Ti2Ni3Si4 (Cmce)

The starting structure is a guess, made by putting other elements into another crystal's structure, and relaxing or resizing it with learned potentials.

We optimised the atoms and lattice with plane-wave r2SCAN in our DFT code, keeping the symmetry. We then ran the hybrid HSE06 (our DFT code) on the result. For comparison we relaxed it with PBEsol (our DFT code) and the machine-learned potential PET-OMat-S.

Computing times, on virtual CPUs of a shared AMD EPYC server
Method | k-points | One run
r2SCAN (our DFT code) | 7×7×5 | 99 s on 2 CPUs
r2SCAN (VASP) | 7×7×5 | not given
PBEsol (our DFT code) | 7×7×5 | 90 s on 1 CPU
r2SCAN+rVV10 (our DFT code) | 7×7×5 | 58 s on 2 CPUs
HSE06 (our DFT code) | 7×7×5 | 3.2 min on 12 CPUs
PET-OMat-S | n/a | under 1 s on 1 CPU
One run is the wall time to compute the 18-atom cell from scratch, at fixed geometry with those k-points, plus any analysis of its bands, orbitals and charges, which differs between methods.

The properties listed below are for a state with no moment on Ni. HSE06 tends to make a metal's bands too wide and its moments too large, so a GGA is often nearer to measurement. The density of states is a broadened average over interpolated bands, and can be 20% or more from the value at the Fermi level itself.

{"space_group": "Cmce (No. 64)", "abc_angstrom": [5.03, 13.355, 6.651], "angles": [90, 90, 90], "sites": [["Si", "8e", 0.25, 0.0632, 0.25], ["Si", "8f", 0, 0.3221, 0.4757], ["Ti", "8f", 0, 0.4012, 0.0991], ["Ni", "4a", 0, 0, 0], ["Ni", "8e", 0.25, 0.2327, 0.25]]}

Property | Method and value
Formation energy (eV/atom) | r2SCAN gives −0.710, PBEsol gives −0.790, PET-OMat-S gives −0.690
Volume per atom (Å³) | r2SCAN gives 12.41, PBEsol gives 12.33, PET-OMat-S gives 12.69
Bulk modulus (GPa) | PBEsol gives 191, PET-OMat-S gives 176
Density of states within 0.4 eV of E_F (states/eV per atom) | r2SCAN gives 0.44, HSE06 gives 0.32, PBEsol gives 0.47
Shear modulus (GPa) | PBEsol gives 82, PET-OMat-S gives 77
Debye temperature from elasticity (K) | PBEsol gives 546, PET-OMat-S gives 529
Highest phonon at Γ (cm⁻¹) | PBEsol gives 497, PET-OMat-S gives 484

It has no band gap in r2SCAN, and the states at the Fermi level are mainly Ti d and Ni d. It has none in HSE06 either.

At 0 K, PBEsol finds no imaginary vibration at the zone centre.